Relaxed surfaces of Sn3InSb (Imma)

Miller indices refer to the conventional cell with roughly a = 4.6 Å, b = 4.6 Å, c = 32.8 Å. A slab's termination, or an adsorbate's site, needn't be the most stable one. Unless it was free, the lattice is the bulk crystal's, which may come from another functional.

A (101) slab (6 In, 6 Sb and 18 Sn atoms), relaxed in r2SCAN+rVV10:
30
Lattice="4.6382 0 0 -2.3191 16.5011 0 0 0 27.4736" pbc="T T F"
Sb 1.16 4.057 7.37
Sn -1.16 8.274 7.668
In 3.479 2.513 8.03
Sn -1.16 14.93 8.826
Sn 1.16 9.393 8.926
Sn 1.16 16.482 9.258
Sn 1.16 5.097 9.987
Sn 3.479 6.785 10.169
Sb 1.16 11.391 10.949
In -1.16 13.091 10.987
In 3.479 1.303 11.79
Sb 1.16 2.996 11.909
Sn 3.479 7.942 12.744
Sn 1.16 9.532 13.085
Sn -1.16 14.409 13.529
Sn 1.16 15.978 13.945
Sn 1.16 4.353 14.388
Sn 3.479 5.943 14.73
Sb 1.16 10.889 15.564
In -1.16 12.582 15.683
In 3.479 0.794 16.486
Sb 1.16 2.494 16.525
Sn 3.479 7.1 17.304
Sn 1.16 8.789 17.487
Sn -1.16 13.904 18.215
Sn 1.16 4.492 18.548
Sn 1.16 15.457 18.647
In -1.16 11.372 19.444
Sn 3.479 5.611 19.806
Sb 1.16 9.828 20.104

A (101) slab (6 In, 6 Sb and 18 Sn atoms), relaxed in r2SCAN+rVV10 with the first 14 atoms held:
30
Lattice="4.6382 0 0 -2.3191 16.5011 0 0 0 29.2779" pbc="T T F"
Sb 1.16 11.513 11.769
In -1.16 13.182 12.007
In 3.479 1.357 12.672
Sb 1.16 3.026 12.909
Sn 3.479 7.909 13.603
Sn 1.16 9.524 13.833
Sn -1.16 14.394 14.525
Sn 1.16 15.992 14.753
Sn 1.16 4.361 15.445
Sn 3.479 5.977 15.675
Sb 1.16 10.859 16.369
In -1.16 12.528 16.606
In 3.479 0.703 17.271
Sb 1.16 2.372 17.508
Sb 1.16 11.534 7.037
In -1.16 12.854 7.966
Sn -1.16 8.286 9.334
Sn 1.16 9.914 9.372
Sn -1.16 14.987 9.768
Sn 1.16 16.483 10.227
Sn 1.16 4.671 10.572
Sn 3.479 6.239 11.265
Sn 3.479 7.646 18.012
Sn 1.16 9.214 18.706
Sn -1.16 13.903 19.05
Sn 1.16 15.399 19.51
Sn 1.16 3.971 19.906
Sn 3.479 5.599 19.944
In 3.479 1.031 21.312
Sb 1.16 2.351 22.241

A (107) slab (8 In, 8 Sb and 24 Sn atoms), relaxed in r2SCAN+rVV10:
40
Lattice="4.6382 0 0 -2.3191 23.0495 0 0 0 27.0082" pbc="T T F"
Sb 1.16 10.813 7.026
Sn 3.479 6.46 7.39
Sn 1.16 8.186 8.129
In -1.16 11.856 8.293
Sn -1.16 14.829 8.431
Sn 1.16 0.76 8.881
Sn 1.16 16.39 9.13
In 1.16 19.228 9.27
Sn 3.479 4.794 9.845
Sb -1.16 20.919 9.78
Sn 3.479 1.881 10.277
Sb 1.16 8.557 10.946
Sn -1.16 12.851 11.065
Sn 1.16 5.718 11.266
In 3.479 10.031 11.747
In 1.16 16.465 11.981
Sn 1.16 13.677 12.473
Sn -1.16 20.631 12.626
Sb -1.16 17.815 12.958
Sn 3.479 1.437 13.127
Sn 1.16 21.721 13.881
Sb 1.16 5.343 14.05
Sn 1.16 2.528 14.382
Sn 3.479 9.481 14.535
In 3.479 6.693 15.028
In 1.16 13.127 15.261
Sn -1.16 17.44 15.742
Sn 1.16 10.307 15.944
Sb -1.16 14.601 16.062
Sn 1.16 21.277 16.732
Sb 1.16 2.239 17.228
Sn 1.16 18.364 17.163
In 3.479 3.93 17.738
Sn 3.479 6.768 17.878
Sn -1.16 22.398 18.127
Sn 1.16 8.329 18.577
In 1.16 11.302 18.715
Sn -1.16 14.972 18.879
Sn 1.16 16.698 19.619
Sb -1.16 12.345 19.982

A (015) slab (6 In, 6 Sb and 18 Sn atoms), relaxed in r2SCAN+rVV10:
30
Lattice="4.6457 0 0 2.3229 20.0336 0 0 0 22.8929" pbc="T T F"
Sn 4.646 14.539 6.656
Sb 2.323 2.432 6.843
Sn 2.323 18.649 7.393
Sn 4.646 6.555 7.82
In 2.323 10.838 7.935
In 2.323 5.013 7.963
Sn 4.646 17.143 7.955
Sn 4.646 1.339 8.179
Sn 4.646 9.31 8.157
Sb 2.323 13.628 8.225
Sn 4.646 17.405 10.83
Sb 2.323 5.322 10.858
Sn 4.646 1.416 11.031
Sn 4.646 9.382 11.025
In 2.323 13.472 11.079
In 2.323 8.004 11.814
Sn 2.323 0.027 11.862
Sn 4.646 12.095 11.868
Sb 2.323 16.154 12.035
Sn 4.646 4.072 12.063
Sn 2.323 0.104 14.714
Sb 2.323 7.848 14.667
Sn 4.646 12.166 14.736
Sn 4.646 4.334 14.938
In 2.323 16.464 14.929
In 2.323 10.639 14.958
Sn 4.646 14.922 15.072
Sn 2.323 2.828 15.499
Sb 2.323 19.044 16.049
Sn 4.646 6.937 16.237

A (110) slab (8 In, 8 Sb and 24 Sn atoms), relaxed in r2SCAN+rVV10:
40
Lattice="6.5647 0 0 -3.2824 16.3368 0 0 0 25.8282" pbc="T T F"
Sn -0.338 7.755 6.997
Sb 1.938 3.622 7.21
In 0.844 15.749 7.953
Sn 1.56 9.68 8.09
Sn 0.128 1.596 8.158
Sn -2.161 15.274 8.527
Sb 0.569 12.257 8.687
Sn 0.758 5.717 8.775
Sn 4.183 8.826 8.754
In 3.984 2.572 8.912
In 2.405 13.92 10.24
Sn -1.028 10.67 10.446
Sn 2.473 0.736 10.508
Sn 2.498 7.213 10.463
Sb 5.644 4.242 10.568
Sn 0.687 8.904 11.908
In 0.763 2.426 12.017
Sb 4.014 12.394 12.1
Sn 0.868 15.435 12.118
Sn 4.126 5.849 12.348
Sn 2.423 10.488 13.48
Sn 5.681 0.902 13.71
Sb 2.535 3.943 13.728
In -0.779 13.91 13.811
Sn -0.703 7.433 13.92
Sb 0.905 12.095 15.261
Sn -2.489 15.601 15.32
Sn 1.012 5.667 15.383
Sn 4.05 9.123 15.365
In 4.144 2.417 15.588
In 2.565 13.765 16.916
Sb -0.585 4.08 17.142
Sn 2.365 7.51 17.074
Sn -0.774 10.62 17.053
Sn 2.145 1.062 17.302
Sn 4.988 6.657 17.738
Sn -0.144 14.741 17.671
In 5.704 0.588 17.875
Sb -1.954 12.715 18.618
Sn 0.322 8.582 18.832

A (103) slab (12 In, 12 Sb and 36 Sn atoms), relaxed in r2SCAN+rVV10 with the first 24 atoms held:
60
Lattice="4.6382 0 0 0 35.5219 0 0 0 27.1596" pbc="T T F"
In 3.479 9.209 11.267
In 1.16 26.97 11.267
Sn 3.479 3.702 11.443
Sn 1.16 21.463 11.443
Sn 1.16 5.203 12.083
Sn 3.479 22.964 12.083
Sn 3.479 17.56 12.304
Sn 1.16 35.321 12.304
Sn 3.479 1.3 12.944
Sn 1.16 19.061 12.944
In 1.16 13.553 13.12
In 3.479 31.314 13.12
Sb 3.479 15.104 13.781
Sb 1.16 32.865 13.781
Sn 3.479 9.727 14.013
Sn 1.16 27.488 14.013
Sn 1.16 11.212 14.647
Sn 3.479 28.973 14.647
Sb 1.16 5.836 14.879
Sb 3.479 23.597 14.879
In 3.479 7.386 15.54
In 1.16 25.147 15.54
Sn 3.479 1.879 15.716
Sn 1.16 19.64 15.716
Sn 3.479 18.932 7.646
Sn 1.16 2.255 7.71
Sn 1.16 5.918 8.044
Sn 3.479 24.506 7.952
Sn 1.16 22.91 8.454
Sn 3.479 3.933 8.649
Sn 1.16 20.162 8.755
Sn 3.479 11.296 9.343
Sb 1.16 35.244 9.416
In 3.479 33.569 9.543
Sb 3.479 16.786 9.573
Sn 1.16 29.349 9.658
In 1.16 15.159 9.773
Sn 3.479 30.84 10.285
Sn 1.16 12.471 10.449
Sb 1.16 7.523 10.524
Sb 3.479 25.423 10.659
Sn 1.16 3.361 16.271
Sn 3.479 21.155 16.273
Sn 3.479 16.055 16.528
Sn 1.16 33.731 16.597
In 1.16 12.532 17.195
In 3.479 30.233 17.226
Sn 3.479 35.197 17.422
Sn 1.16 17.47 17.599
Sn 1.16 9.715 18.057
Sb 3.479 13.762 18.213
Sn 3.479 27.528 18.174
Sn 3.479 8.101 18.339
Sn 1.16 25.927 18.309
Sb 1.16 31.471 18.26
In 3.479 5.16 18.731
In 1.16 23.186 18.817
Sb 1.16 3.127 19.148
Sb 3.479 21.577 19.073
Sn 3.479 1.271 19.887

A (105) slab (6 In, 6 Sb and 18 Sn atoms), relaxed in r2SCAN+rVV10 with the first 10 atoms held:
30
Lattice="4.6382 0 0 -2.3191 20.0445 0 0 0 22.9627" pbc="T T F"
Sn 3.479 0.588 11.004
Sb 1.16 4.633 11.029
Sn 3.479 8.619 11.014
In 1.16 12.548 10.956
Sn -1.16 16.636 11.013
Sn 1.16 1.918 11.95
Sn 1.16 9.935 11.949
Sb -1.16 13.922 11.933
In 3.479 6.007 12.006
Sn 1.16 17.966 11.958
Sn -1.16 19.037 6.834
Sb 1.16 6.688 6.961
Sn 3.479 2.742 7.382
Sn -1.16 10.481 7.732
In 1.16 14.801 7.936
Sn 1.16 12.042 8.143
Sn 3.479 0.026 8.192
Sn 1.16 4.161 8.202
Sb -1.16 16.437 8.173
In 3.479 7.666 8.25
In 1.16 10.889 14.712
Sb 1.16 2.117 14.789
Sn 3.479 6.512 14.82
Sn -1.16 14.393 14.76
Sn 1.16 18.528 14.771
In 3.479 3.753 15.027
Sn 1.16 8.073 15.23
Sn 1.16 15.812 15.581
Sb -1.16 11.866 16.002
Sn -1.16 19.562 16.129

A (100) slab (10 In, 10 Sb and 30 Sn atoms), relaxed in r2SCAN+rVV10:
50
Lattice="4.6382 0 0 0 32.6736 0 0 0 23.6315" pbc="T T F"
Sn 1.16 7.782 6.791
Sn 3.479 24.892 6.791
Sb 3.479 11.793 7.047
Sb 1.16 20.88 7.047
Sn 1.16 0.782 7.147
Sn 3.479 31.891 7.147
Sn 3.479 6.438 7.792
In 1.16 13.254 7.79
In 3.479 19.42 7.79
Sn 1.16 26.235 7.792
Sb 3.479 4.109 9.404
Sn 1.16 15.54 9.402
Sn 3.479 17.133 9.402
Sb 1.16 28.565 9.404
In 1.16 2.42 9.469
Sn 1.16 8.85 9.494
Sn 3.479 23.824 9.494
In 3.479 30.253 9.469
Sn 3.479 10.534 9.587
Sn 1.16 22.14 9.587
Sn 1.16 0.812 11.816
Sn 3.479 5.625 11.816
Sn 1.16 7.255 11.816
Sb 3.479 12.318 11.816
In 1.16 14.023 11.816
In 3.479 18.65 11.816
Sb 1.16 20.355 11.816
Sn 3.479 25.419 11.816
Sn 1.16 27.048 11.816
Sn 3.479 31.862 11.816
Sn 3.479 10.534 14.045
Sn 1.16 22.14 14.045
Sn 1.16 8.85 14.137
Sn 3.479 23.824 14.137
In 1.16 2.42 14.163
Sb 3.479 4.109 14.228
Sn 1.16 15.54 14.229
Sn 3.479 17.133 14.229
Sb 1.16 28.565 14.228
In 3.479 30.253 14.163
Sn 3.479 6.438 15.839
In 1.16 13.254 15.842
In 3.479 19.42 15.842
Sn 1.16 26.235 15.839
Sn 1.16 0.782 16.485
Sn 3.479 31.891 16.485
Sb 3.479 11.793 16.584
Sb 1.16 20.88 16.584
Sn 1.16 7.782 16.841
Sn 3.479 24.892 16.841

A (001) slab (4 In, 4 Sb and 12 Sn atoms), relaxed in r2SCAN+rVV10 with the first 10 atoms held:
20
Lattice="6.5647 0 0 -0.0107 6.5647 0 0 0 30.6768" pbc="T T F"
In 2.458 2.462 11.893
In 5.735 5.744 11.893
Sb 0.819 0.821 13.579
Sb 4.096 4.103 13.579
Sn 5.74 2.462 15.258
Sn 2.452 5.744 15.258
Sn 4.102 0.821 16.889
Sn 0.814 4.103 16.889
Sn 2.458 2.462 18.51
Sn 5.735 5.744 18.51
Sn 5.338 2.864 8.537
Sn 2.855 5.342 8.537
In 0.819 0.821 8.611
Sn 4.102 0.821 10.253
Sn 0.814 4.103 10.252
Sn 0.819 0.821 20.14
Sn 4.096 4.103 20.139
In 0.814 4.103 21.58
Sb 5.384 2.105 21.859
Sb 2.809 6.101 21.859

A (013) slab (6 In, 6 Sb and 18 Sn atoms), relaxed in r2SCAN+rVV10:
30
Lattice="4.6457 0 0 2.3229 17.7565 0 0 0 26.8587" pbc="T T F"
Sn 4.646 8.418 7.501
Sn 4.646 2.712 7.637
In 2.323 4.377 8.051
Sb 2.323 7.155 8.768
Sb 4.646 16.344 9.349
Sn 4.646 10.717 9.351
Sn 2.323 12.327 9.366
Sn 2.323 14.987 10.374
Sn 4.646 2.5 10.476
In 2.323 0.906 11.028
In 2.323 6.352 11.497
Sn 4.646 4.856 12.068
Sn 4.646 10.25 12.203
Sb 2.323 8.768 13.021
Sn 2.323 14.176 13.125
Sn 4.646 12.667 13.733
Sb 2.323 0.319 13.838
Sn 2.323 16.593 14.656
Sn 4.646 4.231 14.791
In 2.323 2.734 15.362
In 2.323 8.181 15.83
Sn 4.646 6.587 16.383
Sn 4.646 11.856 16.484
Sb 2.323 10.499 17.51
Sn 4.646 14.516 17.492
Sn 2.323 16.126 17.507
Sb 2.323 1.931 18.091
In 2.323 4.71 18.808
Sn 4.646 6.374 19.222
Sn 4.646 0.669 19.358

A (112) slab (8 In, 8 Sb and 24 Sn atoms), relaxed in r2SCAN+rVV10 with the first 16 atoms held:
40
Lattice="6.5647 0 0 0.0053 16.6633 0 0 0 26.5746" pbc="T T F"
Sn 5.735 6.082 11.04
Sn 0.814 14.417 11.041
In 4.091 0.86 11.665
Sn 2.452 9.271 11.681
Sn 0.809 4.159 12.328
In 5.735 12.57 12.344
Sn 4.091 7.348 12.968
Sn 2.452 15.677 12.968
Sb 5.729 2.19 13.606
Sb 0.809 10.594 13.621
Sn 2.447 5.436 14.258
Sn 4.091 13.77 14.259
In 0.803 0.214 14.883
Sn 5.729 8.624 14.899
Sn 4.086 3.513 15.546
In 2.447 11.924 15.562
Sb 6.1 4.262 7.254
Sb 0.11 12.143 7.341
Sn 1.752 6.264 7.556
Sn 5.36 9.719 8.34
Sn 4.765 14.008 8.27
In 0.368 2.087 8.765
Sn 3.961 5.026 9.067
In 2.199 12.959 9.074
Sn 0.789 8.011 9.676
Sn 5.781 16.316 9.669
Sb 2.556 2.885 10.422
Sb 4.073 11.196 10.453
Sn 0.798 6.702 16.21
Sn 5.758 15.02 16.203
Sb 2.319 1.694 16.848
Sb 4.056 9.886 16.848
Sn 5.71 4.79 17.532
Sn 0.917 13.137 17.585
In 3.6 15.978 17.806
Sn 2.04 8.376 18.329
In 4.807 12.302 18.305
Sn 3.117 5.725 18.4
Sn 1.326 3.43 19.003
Sn 2.751 13.962 19.634

A (017) slab (8 In, 8 Sb and 24 Sn atoms), relaxed in r2SCAN+rVV10 with the first 16 atoms held:
40
Lattice="4.6457 0 0 2.3229 23.0308 0 0 0 27.9569" pbc="T T F"
Sn 4.646 14.467 11.555
Sb 2.323 7.754 11.687
In 2.323 10.585 12.144
Sn 4.646 3.771 12.376
Sn 4.646 6.563 12.871
Sn 4.646 22.86 13.023
Sn 2.323 2.621 13.518
In 2.323 18.839 13.75
Sb 2.323 21.669 14.207
Sn 4.646 14.956 14.339
Sn 4.646 17.736 14.846
Sb 2.323 11.023 14.977
In 2.323 13.854 15.434
Sn 4.646 7.04 15.666
Sn 4.646 9.832 16.161
Sn 2.323 3.099 16.313
Sn 4.646 11.777 7.965
Sb 2.323 4.604 8.127
Sn 4.646 9.034 8.522
In 2.323 13.528 8.537
In 2.323 7.399 8.84
Sn 4.646 19.448 9.266
Sn 4.646 0.715 9.489
Sn 4.646 3.572 9.52
Sn 4.646 22.274 10.187
In 2.323 15.713 10.488
Sb 2.323 18.549 10.85
Sn 4.646 11.652 10.897
Sn 2.323 5.881 16.695
In 2.323 21.954 17.132
Sn 4.646 18.333 17.653
Sb 4.646 2.178 17.778
In 2.323 16.765 18.177
Sb 2.323 13.921 18.301
Sn 4.646 21.055 18.549
Sn 4.646 10.082 19.018
Sn 2.323 5.894 19.492
Sn 4.646 12.951 19.844
Sb 4.646 4.141 19.993
Sn 2.323 8.793 20.147

A (114) slab (8 In, 8 Sb and 24 Sn atoms), relaxed in r2SCAN+rVV10 with the first 16 atoms held:
40
Lattice="6.5647 0 0 3.293 17.6064 0 0 0 26.7607" pbc="T T F"
Sb 4.096 9.873 11.11
Sn 5.74 14.99 11.397
Sn 0.809 2.56 11.708
Sn 2.452 7.704 12.007
Sn 7.379 12.88 12.318
Sb 5.729 0.39 12.605
Sn 4.091 5.578 12.921
In 5.735 10.826 13.261
In 4.096 15.82 13.499
Sn 2.447 3.462 13.84
Sb 7.373 8.65 14.156
Sn 9.017 13.766 14.443
Sn 4.086 1.336 14.754
Sn 5.729 6.48 15.052
Sn 4.091 11.656 15.364
Sb 5.735 16.772 15.651
Sn 3.023 6.856 7.667
Sb 7.176 10.667 7.879
In 6.066 13.248 8.281
Sn 7.938 15.468 8.712
Sn 5.339 8.605 8.888
Sn 3.537 4.452 9.163
Sb 2.186 1.914 9.304
Sn 3.676 14.013 9.528
Sn 7.487 6.838 9.794
In 8.695 11.67 10.106
In 7.122 17.501 10.505
Sn 5.825 4.73 10.813
Sn 7.278 4.309 15.947
In 2.709 9.145 16.256
In 7.701 14.976 16.654
Sn 5.616 2.202 16.967
Sn 6.155 12.632 17.233
Sb 4.352 7.125 17.456
Sn 3.001 4.588 17.598
Sn 1.199 0.435 17.873
Sn 8.458 11.178 18.048
In 3.765 13.398 18.479
Sb 9.22 15.978 18.882
Sn 3.515 2.184 19.094

A (011) slab (6 In, 6 Sb and 18 Sn atoms), relaxed in r2SCAN+rVV10 with the first 14 atoms held:
30
Lattice="4.6457 0 0 2.3229 16.5006 0 0 0 29.2649" pbc="T T F"
Sn 2.323 16.19 11.762
In 4.646 14.652 11.981
Sn 2.323 9.705 12.683
Sn 4.646 8.1 12.911
In 2.323 3.153 13.613
Sn 4.646 1.614 13.831
Sb 4.646 13.308 14.514
Sn 2.323 11.646 14.75
Sn 4.646 6.81 15.436
Sb 2.323 5.148 15.672
Sn 4.646 0.341 16.354
In 4.646 15.303 16.573
Sn 2.323 10.356 17.275
Sn 4.646 8.752 17.503
Sn 2.323 15.666 7.021
In 4.646 14.422 8.195
Sn 4.646 0.982 9.201
In 2.323 2.508 9.736
Sn 2.323 10.64 9.912
Sb 4.646 12.402 10.212
Sn 4.646 6.48 10.481
Sb 2.323 4.854 11.293
Sn 4.646 2.634 17.893
In 2.323 4.146 18.396
Sn 2.323 12.541 19.161
Sb 4.646 14.221 19.213
Sn 4.646 7.513 20.072
Sb 2.323 5.87 20.604
Sn 2.323 10.558 21.153
Sn 4.646 9.376 22.283

A (1 1 10) slab (10 In, 10 Sb and 30 Sn atoms), relaxed in r2SCAN+rVV10:
50
Lattice="6.5647 0 0 0.0267 23.1568 0 0 0 23.7289" pbc="T T F"
Sn 2.192 12.538 6.589
Sn 4.216 19.265 6.846
Sn 4.424 0.924 7.008
Sb 4.209 5.413 7
Sb 2.109 17.289 7.05
Sn 3.874 10.433 7.528
In 3.465 14.847 7.647
In 2.896 7.783 7.773
Sn 3.084 21.674 7.844
Sn 2.868 3.13 7.96
In 1.015 12.719 9.239
Sb 5.76 14.994 9.398
In 5.626 5.741 9.479
Sn 5.864 10.47 9.506
Sn 0.729 17.435 9.493
Sn 5.498 19.722 9.464
Sn 5.719 1.017 9.601
Sn 0.743 8.026 9.571
Sn 0.84 21.839 9.566
Sb 0.745 3.406 9.767
In 4.025 10.321 11.67
Sb 2.454 12.729 11.744
Sn 4.16 15.04 11.777
Sn 2.428 17.314 11.79
Sn 4.13 5.738 11.862
Sn 2.414 8.007 11.867
Sn 4.142 19.588 11.939
Sb 4.089 1.016 11.985
Sn 2.41 21.863 11.952
In 2.518 3.425 12.059
Sb 5.799 10.339 13.962
Sn 0.824 12.729 14.128
Sn 0.679 3.275 14.223
Sn 5.801 5.719 14.158
In 0.917 8.004 14.249
Sn 5.73 15.063 14.163
Sn 5.842 19.467 14.236
Sn 1.072 17.18 14.265
Sb 0.81 21.909 14.331
In 5.528 1.027 14.49
Sn 3.675 10.616 15.769
Sn 3.486 15.228 15.885
In 3.647 5.963 15.956
In 3.106 22.056 16.082
Sn 2.67 3.313 16.201
Sb 2.334 8.333 16.729
Sn 2.119 12.822 16.721
Sb 4.461 19.613 16.679
Sn 2.354 17.637 16.883
Sn 4.351 1.208 17.14
